Relaxed point defects in In2SiO5 (P-1)

Each is one defect in a periodic cell, named by the atoms that it adds and removes. Nearby atoms may have rearranged, and its site needn't be the most stable one. Unless it was free, the lattice is the bulk crystal's, which may come from another functional.

One interstitial In atom (In25O60Si12, charge +2, atomic moments summing to 0.8 μB), loosely relaxed in r2SCAN+rVV10:
97
Lattice="1.1067 -8.7053 6.1305 4.1361 7.8318 6.1485 -8.8542 -0.4517 6.1456" pbc="T T T"
O -0.945 -1.176 2.072
O -3.041 0.203 3.065
O 1.106 -3.368 3.948
O -0.251 0.782 4.135
Si 1.255 0.177 4.455
O 2.193 1.5 4.738
O -3.914 -2.596 4.808
In -2.131 0.063 4.974
O -2.749 2.125 4.99
Si -2.372 -3.143 5.082
Si 2.974 5.134 5.137
O -1.451 -1.821 5.391
O -6.428 -0.786 5.692
O 1.211 -0.819 5.742
In 1.849 -2.898 5.867
O -0.153 3.265 5.985
In -1.972 -6.259 6.405
O -2.315 -4.144 6.362
In -4.66 1.77 6.387
O 2.976 4.149 6.422
O -3.62 -0.078 6.578
In -2.301 3.319 6.648
O 1.266 -7.342 6.917
O -0.913 0.959 6.922
In -7.912 -0.956 7.338
In -0.303 -0.995 7.289
Si 0.091 2.208 7.252
O -7.365 -2.99 7.367
O 0.292 -3.029 7.352
O 1.589 1.735 7.545
O -4.639 -2.353 7.633
O -6.293 1.586 7.608
O 0.744 5.934 7.658
Si -3.657 -1.07 7.884
Si 1.7 7.254 7.911
O -2.163 -1.659 8.197
O -3.529 2.548 8.272
O -1.201 -5.794 8.356
In -1.549 -3.674 8.402
O -0.592 3.019 8.524
In 3.774 4.63 8.46
O -5.826 -5.277 8.62
O 1.802 -5.219 8.571
In -4.057 4.685 8.672
In -6.013 -3.086 9.041
In 1.637 -3.032 9.005
In -0.634 5.238 9.064
O 0.602 -1.044 9.236
O -4.228 -0.254 9.176
O 3.399 -0.267 9.172
O -7.018 -1.038 9.284
In -2.974 -6.478 9.362
In -5.286 1.691 9.447
In 2.458 1.774 9.443
O -3.087 -4.316 9.797
O 2.206 3.962 9.825
In 0.325 -5.935 9.89
O -5.493 3.853 9.914
In -7.365 -5.93 10.015
O -0.072 -3.836 10.128
In -2.042 2.368 10.095
O -2.41 4.477 10.069
O -1.466 0.356 10.21
Si -5.374 -8.589 10.466
Si 0.037 -0.221 10.523
O -4.421 -7.252 10.668
O 0.999 1.08 10.781
O -5.11 -3.107 10.943
O 2.595 -2.953 10.887
In -3.329 -0.352 11.113
In 4.28 -0.368 11.129
O -3.898 1.701 11.059
O 3.764 1.689 11.111
Si -3.563 -3.584 11.183
O -2.658 -2.262 11.512
O -4.923 5.989 11.498
O -0.003 -1.189 11.84
In 0.819 -3.139 11.962
In -1.666 4.96 12.039
O -6.585 -5.492 12.064
O -1.309 2.846 12.097
O -3.374 -4.646 12.45
In -5.39 1.587 12.595
O -4.834 -0.502 12.697
O 2.788 -0.508 12.716
O -2.185 0.514 13.033
Si -6.676 -6.476 13.349
O -0.833 -3.45 13.419
In -1.521 -1.401 13.379
Si -1.254 1.822 13.367
O 0.286 1.274 13.623
O -5.798 -2.827 13.752
Si -4.887 -1.478 13.997
O -3.372 -2.067 14.303
O -4.68 2.068 14.521
O -0.645 -1.545 15.322
O -2.722 -0.148 16.344

O in place of one Si atom (In24O61Si11, charge +2), loosely relaxed in r2SCAN+rVV10:
96
Lattice="1.1067 -8.7053 6.1305 4.1361 7.8318 6.1485 -8.8542 -0.4517 6.1456" pbc="T T T"
O -0.924 -1.329 2.227
O -3.016 0.162 3.109
O -0.269 0.813 4.061
Si 1.228 0.209 4.374
O 2.186 1.516 4.636
O -3.899 -2.61 4.758
O -2.727 2.165 4.943
Si -2.35 -3.105 5.05
In -2.137 0.136 5.048
Si 2.969 5.12 5.057
O -1.453 -1.775 5.372
O 1.199 -0.759 5.688
In 1.852 -2.786 5.847
O -6.481 -0.801 5.751
O -0.097 3.277 5.931
O -2.267 -4.094 6.346
O 3.004 4.126 6.342
In -1.87 -6.166 6.385
In -4.296 2.024 6.432
O -3.646 -0.052 6.588
O 0.446 -7.736 6.938
O -0.973 0.96 6.892
Si -0.049 2.274 7.218
O 0.333 -2.961 7.343
In -7.973 -0.993 7.3
In -0.31 -0.946 7.277
O -7.354 -3.037 7.369
O -6.196 1.501 7.522
O 1.49 1.736 7.492
O -4.617 -2.362 7.601
O 0.723 5.976 7.608
Si -3.664 -1.052 7.877
Si 1.759 7.12 8.075
O -2.158 -1.637 8.19
O -1.173 -5.762 8.338
O -3.527 2.493 8.35
O 1.926 -5.193 8.449
In -1.535 -3.643 8.4
In 3.814 4.532 8.391
In -3.886 4.602 8.413
O -5.788 -5.293 8.587
O -0.5 3.009 8.614
In -5.977 -3.09 9.014
In 1.677 -2.863 9.017
In -0.676 5.194 9.027
O 3.349 -0.283 9.062
O -7.067 -1.061 9.225
O 0.606 -0.988 9.223
O -4.237 -0.288 9.196
In -2.952 -6.478 9.385
In -5.253 1.745 9.394
In 2.359 1.784 9.382
O -3.059 -4.292 9.821
O -5.456 3.943 9.798
O 2.267 3.948 9.831
In -7.386 -5.977 9.87
In 0.211 -5.916 10.044
O 0.017 -3.823 10.003
In -2.059 2.378 10.026
O -7.682 -3.925 10.135
O -2.428 4.478 10.08
O -1.415 0.377 10.257
Si -5.261 -8.528 10.579
Si 0.065 -0.241 10.568
O -4.316 -7.211 10.81
O -5.112 -3.091 10.912
O 2.555 -2.965 10.908
In 4.372 -0.445 10.851
O 1.093 1.005 10.857
O 3.782 1.61 11.003
In -3.288 -0.329 11.105
O -3.904 1.697 11.07
Si -3.554 -3.566 11.209
O -2.653 -2.239 11.538
O -4.958 5.984 11.524
O 0.058 -1.259 11.84
In 0.667 -3.326 11.989
In -1.652 4.943 12.011
O -1.269 2.826 12.063
O -6.546 -5.499 12.336
O -3.52 -4.567 12.498
In -5.498 1.546 12.52
O -4.814 -0.513 12.642
O 3.184 -0.495 12.903
O -2.111 0.487 13.052
Si -1.187 1.812 13.332
O -6.66 -6.314 13.415
In -1.457 -1.414 13.446
O -0.891 -3.437 13.479
O 0.367 1.298 13.611
O -5.78 -2.824 13.688
Si -4.842 -1.5 13.921
O -3.359 -2.057 14.363
O -4.716 1.998 14.455
O -0.582 -1.486 15.415
O -2.622 -0.075 16.429

O in place of one Si atom (In24O61Si11, charge -2), loosely relaxed in r2SCAN+rVV10:
96
Lattice="1.1067 -8.7053 6.1305 4.1361 7.8318 6.1485 -8.8542 -0.4517 6.1456" pbc="T T T"
O -0.863 -1.062 1.993
O -2.988 0.17 3.068
In -0.749 2.781 3.973
O -0.234 0.732 4.222
Si 1.25 0.116 4.548
O -3.888 -2.625 4.756
O 2.219 1.389 4.812
Si -2.335 -3.122 5.035
In -2.125 0.107 5.048
O -2.735 2.106 5.024
Si 3.033 5.279 5.089
O -1.427 -1.808 5.383
O -6.375 -0.814 5.568
O 1.238 -0.903 5.816
In 1.856 -3.011 5.868
O -0.142 3.286 6.044
O -2.241 -4.149 6.301
O 3.083 4.212 6.322
In -1.93 -6.254 6.406
In -4.447 1.826 6.508
O 1.174 -7.27 6.644
O -3.564 -0.171 6.626
O 1.335 -5.861 6.827
O -0.919 0.889 6.983
In -0.24 -1.043 7.344
Si -0.062 2.246 7.284
O 0.37 -3.121 7.389
O -7.292 -2.776 7.362
In -7.499 -0.538 7.407
O -4.545 -2.517 7.528
O 1.506 1.781 7.518
O -6.071 1.07 7.621
O 0.781 5.924 7.645
Si -3.613 -1.204 7.882
Si 1.739 7.258 7.887
O -2.089 -1.755 8.171
In -3.84 4.582 8.339
In 3.861 4.768 8.348
O -1.137 -5.82 8.373
In -1.494 -3.735 8.432
O -3.668 2.479 8.381
O -5.867 -5.235 8.548
O -0.535 2.963 8.681
In -5.956 -3.025 9.022
In -0.645 5.195 9.012
In 1.765 -3.238 9.05
O 3.415 -0.236 9.117
O -4.252 -0.636 9.236
O 2.183 -5.27 9.331
O 0.622 -1.073 9.259
In -2.886 -6.522 9.428
O -7.059 -1.127 9.396
In 2.366 1.849 9.387
In -5.779 2.071 9.384
O -3.078 -4.327 9.811
O 2.278 4.036 9.766
O -5.361 4.141 9.824
In -7.41 -5.94 9.898
O -7.728 -3.817 10.05
In -2.194 2.338 9.991
O -2.408 4.48 10.032
O -0.088 -3.8 10.105
O -1.48 0.333 10.221
Si -5.305 -8.514 10.428
Si 0.03 -0.251 10.531
O -4.354 -7.212 10.743
O 1.001 1.049 10.795
O -5.135 -3.199 10.938
O 2.6 -2.849 10.973
O -4.033 1.682 10.967
O 3.702 1.709 10.988
In -3.398 -0.345 11.073
In 4.267 -0.348 11.056
Si -3.564 -3.633 11.215
O -2.711 -2.272 11.536
O -4.883 6.109 11.529
O -0.006 -1.23 11.839
O -6.631 -5.678 11.974
In 0.724 -3.276 11.999
O -1.353 2.818 12.033
In -1.69 4.949 11.974
O -3.524 -4.657 12.479
In -5.436 1.606 12.562
O -4.817 -0.509 12.704
O 2.757 -0.475 12.709
O -2.141 0.511 13.031
Si -1.232 1.84 13.333
In -1.518 -1.42 13.374
O -0.873 -3.445 13.455
O -5.822 -2.826 13.739
O 0.322 1.371 13.657
Si -4.867 -1.512 13.984
O -3.367 -2.112 14.289
O -4.718 2.139 14.452
O -0.553 -1.448 15.276
O -2.668 -0.12 16.24

O in place of one Si atom (In24O61Si11, charge -4), loosely relaxed in r2SCAN+rVV10:
96
Lattice="1.1067 -8.7053 6.1305 4.1361 7.8318 6.1485 -8.8542 -0.4517 6.1456" pbc="T T T"
O -1.144 -1.348 2.083
In 0.624 -0.212 2.173
O -3.167 0.111 3.032
O -0.446 0.699 3.709
O 1.05 -3.321 3.889
In -0.264 2.681 4.076
O 1.865 2.184 4.595
O -3.974 -2.692 4.775
In -2.04 0.081 4.906
Si -2.411 -3.181 5.006
O -2.633 2.096 4.97
Si 2.93 5.095 5.03
O -1.493 -1.863 5.283
O -6.409 -0.713 5.623
In 1.826 -2.759 5.838
O 1.343 -0.807 6.088
O -0.194 3.272 6.167
O -2.301 -4.189 6.28
In 3.018 1.89 6.288
O 3.044 4.119 6.334
In -1.956 -6.303 6.407
In -4.165 1.935 6.42
O -3.585 -0.149 6.527
O 1.458 -7.333 6.867
O -1.053 0.912 7.003
In -0.246 -1.006 7.295
O -6.08 2.035 7.336
O 0.298 -3.109 7.389
Si -0.171 2.217 7.389
O -7.457 -2.675 7.54
O -4.581 -2.409 7.595
O 0.576 5.884 7.617
O 1.376 1.717 7.655
Si -3.574 -1.125 7.839
Si 1.551 7.168 7.883
O -2.088 -1.786 8.083
O -1.168 -5.852 8.271
In 3.788 4.527 8.306
In -1.458 -3.783 8.371
O -3.579 2.45 8.413
In -3.968 4.562 8.416
O 1.816 -5.223 8.467
O -6.237 -0.189 8.504
O -5.891 -5.219 8.619
O -0.641 2.957 8.768
In 1.656 -3.096 9.016
In -5.963 -3.045 9.054
In -0.774 5.173 9.082
O -3.893 -0.293 9.173
O 0.536 -1.117 9.328
O 3.423 -0.339 9.266
In -2.811 -6.504 9.402
In -5.453 1.66 9.355
In 2.454 1.685 9.43
O -6.455 -1.07 9.736
O -3.027 -4.304 9.793
O 2.201 3.892 9.773
O -5.487 3.954 9.759
In -7.445 -5.872 9.977
O -0.018 -3.994 10.099
In -2.234 2.361 10.134
O -2.534 4.494 10.137
O -1.461 0.38 10.369
Si -5.251 -8.466 10.488
Si 0.012 -0.273 10.606
O -4.281 -7.166 10.731
O 1.029 0.996 10.83
O 2.464 -3.137 10.948
O -5.063 -3.183 10.957
O -4.09 1.613 11.084
O 3.777 1.637 11.098
Si -3.505 -3.609 11.197
In -3.401 -0.359 11.176
In 4.514 -0.36 11.249
O -5.005 5.944 11.42
O -2.642 -2.247 11.517
O -0.007 -1.255 11.912
O -6.732 -5.386 11.965
In 0.546 -3.356 12.008
O -1.478 2.915 12.149
In -1.868 5.134 12.086
O -3.361 -4.609 12.456
O 2.824 -0.551 12.731
O -4.845 -0.511 12.79
O -2.16 0.52 13.085
Si -6.557 -6.387 13.231
Si -1.282 1.868 13.387
O -0.983 -3.464 13.525
In -1.528 -1.407 13.456
O 0.268 1.385 13.662
O -5.738 -2.902 13.816
Si -4.886 -1.527 14.066
O -3.362 -2.087 14.335
O -4.761 1.971 14.424
O -0.584 -1.449 15.324
O -2.615 -0.029 16.298

O in place of one Si atom (In24O61Si11, charge -6), loosely relaxed in r2SCAN+rVV10:
96
Lattice="1.1067 -8.7053 6.1305 4.1361 7.8318 6.1485 -8.8542 -0.4517 6.1456" pbc="T T T"
O -0.936 -1.247 2.028
O -3.052 0.086 3.004
O 0.992 3.022 3.198
In -0.912 2.717 3.991
O -0.373 0.692 4.254
Si 1.137 0.15 4.537
O -3.967 -2.663 4.77
O 2.189 1.336 4.85
In -2.325 0.065 4.942
Si 2.94 5.166 4.949
O -2.816 2.144 4.969
O -0.391 -6.068 5.089
Si -2.408 -3.143 5.08
O -1.537 -1.802 5.395
O -6.438 -0.983 5.54
In 1.925 -2.662 5.898
O 1.111 -0.761 5.872
O -0.155 3.264 6.051
O 3.035 4.17 6.217
O -2.339 -4.164 6.349
In -1.982 -6.348 6.515
In -4.421 1.889 6.494
O 1.311 -7.371 6.61
O -3.615 -0.173 6.596
O -1.01 0.959 7.015
Si -0.079 2.256 7.319
O 0.278 -2.967 7.376
O -7.312 -2.8 7.439
In -0.341 -0.946 7.418
In -7.495 -0.566 7.43
O -6.022 1.045 7.537
O -4.654 -2.456 7.618
O 1.458 1.775 7.627
O 0.717 5.834 7.593
O 2.96 -2.16 7.758
Si -3.695 -1.148 7.893
Si 1.703 7.132 7.883
O -6.157 -5.239 8.191
O -2.184 -1.701 8.189
O 4.045 2.61 8.292
O -1.307 -5.817 8.433
In -1.436 -3.673 8.366
O -3.652 2.46 8.364
In -3.876 4.584 8.357
In 3.953 4.663 8.485
In 1.898 -3.728 8.728
O -0.581 2.977 8.7
In -0.703 5.143 8.994
In -5.933 -3.412 9.106
O 0.627 -0.92 9.232
O -4.249 -0.367 9.177
O 3.51 -0.128 9.306
O -7.162 -1.14 9.432
In -5.711 1.847 9.378
In -3.24 -6.136 9.532
In 2.517 1.847 9.5
O -5.504 3.988 9.664
O -2.927 -4.011 9.782
O 2.24 4.015 9.835
In -2.243 2.26 9.947
O 0.006 -3.867 9.987
O -2.481 4.418 10.041
O -1.505 0.305 10.217
O -7.67 -3.994 10.25
Si -5.259 -8.658 10.429
O -4.916 -5.037 10.53
Si 0.025 -0.21 10.526
O -4.087 -7.6 10.774
O 2.518 -3.028 10.777
O -5.091 -2.602 10.93
O 1.016 1.074 10.86
O -4.075 1.635 10.987
In -3.535 -0.456 11.102
Si -3.803 -3.686 11.172
In 4.37 -0.368 11.21
In -7.001 -6.064 11.28
O -4.938 5.962 11.29
O -2.776 -2.306 11.641
O 0.006 -1.248 11.8
In 0.727 -3.299 11.886
O -1.285 2.733 11.861
In -1.751 4.826 12.03
O -3.495 -4.596 12.54
In -5.516 1.63 12.595
O 2.75 -0.596 12.705
O -6.478 -4.951 12.877
O -4.829 -0.424 12.863
O -2.135 0.4 12.852
Si -1.325 1.77 13.195
In -1.563 -1.522 13.286
O -0.874 -3.524 13.401
O 0.209 1.352 13.689
Si -4.855 -1.411 14.151
O -3.374 -2.077 14.407
O -0.653 -1.594 15.227
O -2.509 -0.002 16.32

O in place of one Si atom (In24O61Si11, charge +1, atomic moments summing to 0.9 μB), loosely relaxed in r2SCAN+rVV10:
96
Lattice="1.1067 -8.7053 6.1305 4.1361 7.8318 6.1485 -8.8542 -0.4517 6.1456" pbc="T T T"
O -0.843 -1.244 2.254
O -2.992 0.168 3.106
O -0.258 0.842 4.104
Si 1.222 0.238 4.487
O 2.168 1.55 4.714
O -3.9 -2.619 4.752
Si -2.342 -3.101 5.038
O -2.767 2.151 4.979
Si 2.979 5.098 4.998
In -2.131 0.143 5.065
O -1.449 -1.774 5.381
O -6.476 -0.833 5.614
In 1.822 -2.742 5.837
O 1.179 -0.718 5.802
O -0.094 3.283 5.962
O -2.257 -4.107 6.327
O 3.046 4.143 6.316
In -1.853 -6.184 6.388
In -4.463 1.89 6.47
O -3.607 -0.107 6.596
O 0.47 -7.756 6.895
O -0.961 0.967 6.927
O 1.807 -5.719 7.195
Si -0.035 2.278 7.246
In -0.335 -0.942 7.336
O 0.305 -2.964 7.351
O -7.318 -2.837 7.378
In -7.633 -0.64 7.434
O 1.511 1.764 7.513
O -4.599 -2.4 7.574
O -6.176 1.072 7.573
O 0.78 5.963 7.625
Si -3.655 -1.096 7.884
Si 1.818 7.118 8.089
O -2.149 -1.67 8.217
O -1.165 -5.774 8.346
O -3.564 2.446 8.328
In 3.875 4.634 8.331
O 1.848 -5.142 8.441
In -1.543 -3.665 8.399
In -3.909 4.55 8.387
O -5.807 -5.278 8.572
O -0.495 3.004 8.641
In -5.952 -3.076 9.011
In 1.654 -2.898 9.01
In -0.665 5.191 9.018
O 3.385 -0.239 9.056
O 0.63 -0.987 9.246
O -4.211 -0.383 9.228
In -2.937 -6.494 9.393
O -7.029 -1.088 9.408
In -5.318 1.642 9.355
In 2.395 1.832 9.388
O -5.492 3.871 9.749
O -3.079 -4.309 9.813
O 2.299 3.984 9.812
In -7.392 -5.933 9.902
O -0.035 -3.802 10.037
In -2.1 2.358 9.996
O -2.435 4.466 10.045
In 0.174 -5.893 10.105
O -7.68 -3.872 10.103
O -1.402 0.369 10.257
Si -5.269 -8.53 10.485
Si 0.085 -0.228 10.581
O -4.35 -7.206 10.762
O -5.115 -3.11 10.926
O 2.537 -3.029 10.891
In 4.407 -0.455 10.852
O 1.109 1.024 10.855
O 3.798 1.619 11.007
O -3.919 1.667 11.029
In -3.28 -0.351 11.108
Si -3.564 -3.609 11.22
O -4.949 5.951 11.386
O -2.656 -2.28 11.547
O 0.082 -1.24 11.857
In 0.694 -3.314 12.005
In -1.695 4.939 11.99
O -1.303 2.82 12.053
O -6.646 -5.388 12.306
O -3.553 -4.634 12.49
In -5.453 1.575 12.532
O -4.801 -0.507 12.644
O 3.213 -0.52 12.898
O -2.101 0.48 13.045
Si -1.191 1.815 13.329
In -1.478 -1.445 13.41
O -0.877 -3.46 13.466
O 0.37 1.323 13.614
O -5.811 -2.792 13.696
Si -4.843 -1.494 13.925
O -3.366 -2.097 14.332
O -4.688 2.071 14.449
O -0.552 -1.467 15.331
O -2.622 -0.058 16.35

O in place of one Si atom (In24O61Si11, charge -1, atomic moments summing to 0.9 μB), loosely relaxed in r2SCAN+rVV10:
96
Lattice="1.1067 -8.7053 6.1305 4.1361 7.8318 6.1485 -8.8542 -0.4517 6.1456" pbc="T T T"
O -0.837 -1.05 1.979
O -2.98 0.177 3.052
In -0.776 2.789 3.958
O -0.237 0.747 4.189
Si 1.245 0.147 4.541
O -3.886 -2.622 4.754
O 2.197 1.44 4.793
Si -2.333 -3.118 5.036
In -2.121 0.106 5.033
O -2.732 2.109 5.007
Si 3.025 5.248 5.082
O -1.421 -1.805 5.381
O -6.4 -0.822 5.591
O 1.229 -0.851 5.825
In 1.848 -2.925 5.864
O -0.114 3.281 6.009
O -2.248 -4.149 6.299
O 3.086 4.204 6.33
In -1.953 -6.256 6.406
In -4.426 1.828 6.494
O -3.563 -0.168 6.608
O 1.156 -7.188 6.775
O 1.335 -5.815 6.906
O -0.922 0.904 6.962
In -0.26 -1.024 7.349
Si -0.052 2.253 7.267
O 0.36 -3.105 7.367
O -7.291 -2.802 7.377
In -7.492 -0.573 7.431
O -4.553 -2.496 7.54
O 1.51 1.782 7.519
O -6.08 1.055 7.597
O 0.793 5.929 7.639
Si -3.616 -1.182 7.881
Si 1.753 7.259 7.878
O -2.098 -1.745 8.18
In 3.853 4.761 8.346
O -1.149 -5.812 8.363
In -1.511 -3.73 8.424
O -3.65 2.471 8.374
In -3.847 4.58 8.351
O -5.858 -5.255 8.556
O -0.531 2.977 8.657
In 1.733 -3.208 9.038
In -5.945 -3.055 9.024
In -0.64 5.2 9.011
O 2.14 -5.306 9.135
O 3.409 -0.23 9.111
O -4.241 -0.569 9.225
O 0.625 -1.079 9.258
In -2.897 -6.523 9.424
O -7.039 -1.132 9.419
In 2.369 1.853 9.39
In -5.677 2 9.375
O -3.085 -4.329 9.816
O 2.289 4.035 9.77
O -5.388 4.09 9.817
In -7.418 -5.961 9.864
In -2.169 2.338 9.988
O -2.407 4.475 10.035
O -7.71 -3.861 10.08
O -0.088 -3.801 10.095
O -1.468 0.332 10.222
Si -5.309 -8.518 10.453
Si 0.037 -0.257 10.534
O -4.364 -7.209 10.755
O 1.012 1.044 10.792
O -5.137 -3.201 10.945
O 2.585 -2.907 10.955
In 4.252 -0.368 11.042
O -4.013 1.679 10.977
O 3.728 1.697 11.007
In -3.38 -0.35 11.075
Si -3.564 -3.637 11.224
O -2.708 -2.277 11.542
O -4.9 6.092 11.508
O 0.004 -1.233 11.843
In 0.714 -3.285 12
O -1.341 2.812 12.038
In -1.684 4.938 11.977
O -6.661 -5.693 12.09
O -3.533 -4.66 12.49
In -5.437 1.601 12.559
O -4.821 -0.512 12.693
O 2.788 -0.472 12.695
O -2.148 0.502 13.04
Si -1.231 1.826 13.331
In -1.513 -1.425 13.38
O -0.873 -3.446 13.461
O -5.822 -2.821 13.739
O 0.318 1.348 13.655
Si -4.864 -1.506 13.979
O -3.369 -2.106 14.303
O -4.719 2.133 14.452
O -0.569 -1.447 15.296
O -2.681 -0.112 16.305

O in place of one Si atom (In24O61Si11, charge -3, atomic moments summing to 0.9 μB), loosely relaxed in r2SCAN+rVV10:
96
Lattice="1.1067 -8.7053 6.1305 4.1361 7.8318 6.1485 -8.8542 -0.4517 6.1456" pbc="T T T"
In 0.556 -0.221 1.932
O -1.184 -1.364 2.081
O -3.19 0.098 3.019
O -0.395 0.7 3.612
O 1.068 -3.351 3.892
In -0.177 2.657 4.08
O 1.906 2.262 4.646
O -3.981 -2.674 4.781
In -1.989 0.086 4.84
Si -2.422 -3.172 5.015
O -2.623 2.081 4.963
Si 2.95 5.139 5.068
O -1.487 -1.861 5.287
O -6.421 -0.7 5.688
In 1.839 -2.804 5.842
O 1.314 -0.84 5.98
O -0.197 3.27 6.158
O -2.324 -4.176 6.288
In 3.092 1.946 6.319
In -1.991 -6.299 6.401
In -4.139 1.909 6.425
O 3.093 4.151 6.359
O -3.555 -0.171 6.479
O 1.432 -7.298 6.82
O -1.023 0.899 6.972
In -0.264 -1.025 7.253
O 0.308 -3.108 7.381
O -6.078 1.841 7.374
Si -0.156 2.21 7.375
O -7.433 -2.63 7.592
O -4.622 -2.37 7.612
O 1.396 1.717 7.631
O 0.56 5.872 7.597
Si -3.566 -1.113 7.806
Si 1.519 7.165 7.862
O -2.102 -1.789 8.105
O -1.179 -5.86 8.253
O 4.089 2.434 8.291
In -1.448 -3.798 8.379
O -3.579 2.483 8.41
In 3.775 4.542 8.359
O 1.898 -5.211 8.461
O -5.898 -5.255 8.614
O -0.629 2.948 8.757
In -5.946 -3.142 9.045
In 1.668 -3.075 9.023
O -6.471 -0.215 9.027
O -3.964 -0.226 9.086
In -0.768 5.17 9.071
O 3.409 -0.315 9.235
O 0.533 -1.104 9.286
In -2.812 -6.517 9.406
In 2.414 1.701 9.434
In -5.432 1.801 9.393
O -3.026 -4.319 9.793
O 2.184 3.901 9.777
O -5.447 4.03 9.784
In -7.446 -5.908 9.983
O -6.224 -1.093 10.037
O 0.021 -4.02 10.076
In -2.214 2.361 10.128
O -2.522 4.491 10.14
O -1.493 0.359 10.331
Si -5.26 -8.475 10.52
Si -0.01 -0.279 10.572
O -4.285 -7.177 10.746
O 0.994 0.997 10.822
O -5.069 -3.207 10.938
O 2.485 -3.106 10.959
In -3.449 -0.382 11.105
O -4.066 1.621 11.08
O 3.754 1.653 11.088
Si -3.511 -3.629 11.196
In 4.446 -0.351 11.189
O -2.676 -2.25 11.506
O -4.992 5.989 11.513
O -0.031 -1.266 11.874
O -6.652 -5.406 11.959
In 0.536 -3.362 11.992
In -1.848 5.132 12.071
O -1.475 2.921 12.157
O -3.402 -4.63 12.462
O 2.804 -0.551 12.717
O -4.861 -0.498 12.762
O -2.181 0.518 13.066
Si -6.517 -6.402 13.227
Si -1.286 1.847 13.373
O -0.989 -3.45 13.514
In -1.522 -1.389 13.454
O 0.254 1.352 13.662
O -5.752 -2.878 13.797
Si -4.887 -1.508 14.04
O -3.368 -2.067 14.323
In -2.832 -4.114 14.525
O -0.615 -1.479 15.359
O -2.627 -0.052 16.313

O in place of one Si atom (In24O61Si11, charge -5, atomic moments summing to 0.9 μB), loosely relaxed in r2SCAN+rVV10:
96
Lattice="1.1067 -8.7053 6.1305 4.1361 7.8318 6.1485 -8.8542 -0.4517 6.1456" pbc="T T T"
O -1.024 -1.213 2.098
O -3.064 0.179 3.063
O 1.052 3.281 3.091
O 1.041 -3.284 3.937
In -0.763 2.709 3.891
O -0.246 0.683 4.263
Si 1.254 0.103 4.563
O -3.946 -2.664 4.797
O 2.218 1.373 4.872
In -2.164 0.078 4.994
O -2.722 2.123 4.994
Si -2.388 -3.167 5.067
Si 2.985 5.176 5.062
O -1.481 -1.842 5.381
O -6.405 -0.879 5.547
O 1.235 -0.911 5.832
In 1.984 -2.954 5.863
O -0.125 3.214 6.041
O 3.071 4.151 6.336
O -2.308 -4.167 6.352
In -1.943 -6.31 6.451
O -3.598 -0.155 6.511
In -4.447 1.907 6.473
O 1.004 -7.499 6.953
O -0.926 0.857 6.995
In -0.252 -1.07 7.347
Si -0.058 2.205 7.307
O 0.344 -3.106 7.399
O -7.324 -2.778 7.412
In -7.511 -0.511 7.422
O -6.028 1.082 7.547
O -4.632 -2.394 7.599
O 1.503 1.744 7.595
O 0.675 5.869 7.671
Si -3.645 -1.1 7.834
Si 1.644 7.198 7.91
O -2.149 -1.722 8.136
O -1.195 -5.802 8.385
O -6.059 -5.241 8.39
O -3.637 2.462 8.372
O 4.136 2.562 8.404
In -3.878 4.554 8.372
In 3.838 4.707 8.395
In -1.513 -3.693 8.45
O -0.576 2.916 8.688
In 1.769 -3.398 8.989
In -0.711 5.127 9.048
In -5.969 -3.095 9.112
O -4.136 -0.259 9.097
O 0.609 -1.073 9.257
O 3.438 -0.294 9.333
O -7.021 -1.074 9.398
In -5.682 1.885 9.38
In -2.953 -6.412 9.453
In 2.435 1.762 9.468
O -3.097 -4.235 9.781
O -5.415 3.99 9.812
O 2.2 3.961 9.812
In -2.226 2.233 10.001
In -7.277 -5.842 10.134
O -0.079 -3.865 10.086
O -2.459 4.404 10.072
O -1.505 0.261 10.249
Si -5.304 -8.564 10.426
Si 0.012 -0.289 10.543
O -4.293 -7.317 10.736
O -5.313 -4.566 10.781
O 0.975 1.02 10.83
O -4.932 -2.301 10.874
O 2.536 -3.032 10.952
O -4.039 1.585 11.026
In -3.557 -0.539 11.064
O 3.714 1.741 11.119
Si -3.832 -3.624 11.179
In 4.395 -0.311 11.311
O -4.933 5.995 11.418
O -2.652 -2.366 11.592
O -0.003 -1.298 11.829
In 0.677 -3.356 11.996
O -1.344 2.77 11.982
In -1.753 4.898 12.027
O -6.807 -5.507 12.206
O -3.548 -4.591 12.534
In -5.416 1.586 12.639
O 2.608 -0.576 12.712
O -4.8 -0.454 12.92
O -2.127 0.431 12.983
In -1.566 -1.515 13.314
Si -1.292 1.788 13.291
O -0.893 -3.535 13.477
O 0.267 1.385 13.687
O -5.816 -2.79 13.813
Si -4.856 -1.496 14.158
O -3.363 -2.129 14.401
O -0.619 -1.513 15.256
O -2.635 -0.068 16.31
